Relaxed point defects in In2P3N7 (C2/c)

Each is one defect in a periodic cell, named by the atoms that it adds and removes. Nearby atoms may have rearranged, and its site needn't be the most stable one. Unless it was free, the lattice is the bulk crystal's, which may come from another functional.

Hf in place of one In atom (HfIn15N56P24, charge +1), relaxed in r2SCAN:
96
Lattice="0 -9.7849 0 6.5578 -4.8925 -7.571 8.257 -4.8925 7.1823" pbc="T T T"
N 6.922 -6.013 -7.024
P 6.845 -7.592 -6.922
N 6.037 -11.179 -6.794
N 8.025 -8.209 -5.926
P 5.579 -12.098 -5.509
N 6.833 -13.048 -5.139
P 8.355 -12.482 -5.04
N 8.5 -10.874 -4.992
P 4.702 -7.574 -4.969
N 4.882 -5.966 -4.926
N 8.778 -6.324 -4.25
N 5.076 -11.222 -4.144
In 6.743 -5.189 -3.985
In 10.944 -14.344 -3.662
N 8.876 -13.25 -3.591
In 7.237 -9.448 -3.579
In 3.547 -4.558 -3.577
N 5.194 -8.344 -3.519
N 9.18 -8.705 -2.858
P 9.303 -7.096 -2.813
N 10.83 -16.321 -2.662
P 5.59 -11.973 -2.688
N 5.447 -3.801 -2.727
N 7.116 -11.417 -2.569
N 3.398 -6.531 -2.541
P 12.108 -17.27 -2.325
P 8.389 -12.362 -2.223
P 4.645 -7.488 -2.154
N 9.635 -11.327 -1.955
N 5.886 -6.452 -1.84
N 2.208 -11.303 -1.742
N 12.251 -11.325 -1.614
N 8.509 -6.438 -1.526
N 4.826 -11.319 -1.388
N 1.146 -6.425 -1.29
N 10.826 -13.55 -1.08
P 10.855 -11.968 -1.016
N 7.086 -8.669 -0.978
N 11.672 -8.377 -1.022
N 7.929 -13.268 -0.933
N 4.094 -8.393 -0.868
P 7.119 -7.089 -0.913
P 3.424 -11.959 -0.804
N 3.396 -3.743 -0.827
In 12.763 -14.452 -0.688
In 9.026 -9.58 -0.572
In 5.311 -4.683 -0.454
Hf 1.676 -9.544 -0.445
In 9.482 -14.9 0.033
In 13.204 -10.001 0.008
In 5.782 -10.017 0.205
In 2.073 -5.095 0.299
P 11.39 -7.606 0.429
N 11.419 -15.803 0.489
P 7.679 -12.505 0.529
N 10.608 -11.21 0.453
N 6.888 -6.318 0.545
N 3.139 -11.141 0.638
N 7.712 -10.927 0.585
P 3.947 -7.61 0.614
N 3.988 -6.038 0.67
N 13.695 -13.086 0.881
N 9.982 -8.251 0.996
N 6.291 -13.151 1.14
N 2.538 -8.254 1.202
N 12.578 -8.239 1.409
N 8.9 -13.155 1.476
N 5.172 -8.258 1.532
P 10.138 -12.099 1.745
P 6.415 -7.221 1.829
P 2.71 -2.284 1.939
N 11.419 -13.026 2.113
N 7.688 -8.169 2.182
P 9.211 -7.604 2.299
N 9.342 -5.991 2.319
N 3.98 -3.235 2.28
P 5.509 -12.479 2.43
N 5.64 -10.871 2.483
In 11.309 -15.046 2.967
N 9.612 -11.231 3.111
In 7.564 -10.127 3.225
N 5.92 -6.344 3.194
In 3.868 -5.217 3.332
In 8.098 -14.371 3.569
N 9.763 -8.326 3.748
N 6.024 -13.254 3.873
N 9.943 -13.597 4.552
P 10.12 -11.981 4.563
N 6.328 -8.7 4.607
P 6.455 -7.084 4.648
N 7.978 -6.512 4.74
P 9.238 -7.465 5.114
N 6.807 -11.357 5.523
N 8.762 -8.389 6.389
P 8.011 -11.95 6.511
N 8.068 -13.522 6.591

Hf in place of one In atom (HfIn15N56P24, charge +1), relaxed in HSE06:
96
Lattice="0 -9.7849 0 6.5578 -4.8925 -7.571 8.257 -4.8925 7.1823" pbc="T T T"
N 6.919 -6.017 -7.028
P 6.849 -7.595 -6.928
N 6.032 -11.181 -6.788
N 8.032 -8.213 -5.94
P 5.576 -12.103 -5.508
N 6.841 -13.038 -5.127
P 8.364 -12.475 -5.034
N 8.509 -10.869 -4.988
P 4.707 -7.571 -4.966
N 4.888 -5.964 -4.925
N 8.76 -6.333 -4.249
N 5.06 -11.236 -4.142
In 6.736 -5.176 -4
In 10.949 -14.354 -3.65
N 8.891 -13.239 -3.59
In 7.242 -9.456 -3.562
In 3.554 -4.568 -3.565
N 5.21 -8.333 -3.519
N 9.173 -8.707 -2.863
P 9.297 -7.101 -2.817
N 10.824 -16.327 -2.672
P 5.583 -11.979 -2.69
N 5.442 -3.805 -2.725
N 7.11 -11.425 -2.578
N 3.391 -6.535 -2.549
P 12.11 -17.266 -2.329
P 8.391 -12.358 -2.223
P 4.646 -7.484 -2.155
N 9.627 -11.321 -1.94
N 5.879 -6.447 -1.829
N 2.203 -11.303 -1.733
N 12.245 -11.332 -1.615
N 8.506 -6.446 -1.525
N 4.823 -11.325 -1.386
N 1.142 -6.433 -1.285
N 10.828 -13.548 -1.072
P 10.849 -11.967 -1.009
N 7.089 -8.666 -0.977
N 11.672 -8.373 -1.03
N 7.931 -13.265 -0.937
N 4.092 -8.385 -0.872
P 7.113 -7.087 -0.911
P 3.419 -11.956 -0.797
N 3.402 -3.738 -0.815
In 12.757 -14.455 -0.675
In 9.021 -9.583 -0.559
Hf 1.674 -9.547 -0.438
In 5.309 -4.682 -0.441
In 9.485 -14.898 0.018
In 13.209 -10.002 -0.001
In 5.791 -10.014 0.192
In 2.08 -5.091 0.287
P 11.396 -7.61 0.422
N 11.416 -15.808 0.481
P 7.683 -12.507 0.525
N 10.605 -11.218 0.461
N 6.888 -6.322 0.548
N 3.135 -11.142 0.643
N 7.71 -10.931 0.577
P 3.953 -7.609 0.61
N 3.985 -6.038 0.663
N 13.699 -13.082 0.882
N 9.987 -8.246 0.996
N 6.288 -13.139 1.133
N 2.546 -8.245 1.208
N 12.585 -8.246 1.397
N 8.901 -13.162 1.468
N 5.183 -8.26 1.514
P 10.133 -12.106 1.751
P 6.416 -7.222 1.829
P 2.705 -2.285 1.939
N 11.424 -13.023 2.124
N 7.696 -8.162 2.19
P 9.22 -7.6 2.302
N 9.352 -5.989 2.321
N 3.983 -3.225 2.287
P 5.513 -12.471 2.429
N 5.647 -10.866 2.482
In 11.309 -15.044 2.941
N 9.593 -11.246 3.115
In 7.559 -10.117 3.21
N 5.906 -6.351 3.194
In 3.864 -5.202 3.317
In 8.109 -14.384 3.582
N 9.78 -8.318 3.747
N 6.04 -13.242 3.867
N 9.935 -13.599 4.557
P 10.111 -11.985 4.564
N 6.319 -8.703 4.603
P 6.447 -7.09 4.645
N 7.972 -6.523 4.73
P 9.241 -7.463 5.113
N 6.8 -11.352 5.537
N 8.766 -8.387 6.384
P 8.005 -11.948 6.519
N 8.069 -13.518 6.601
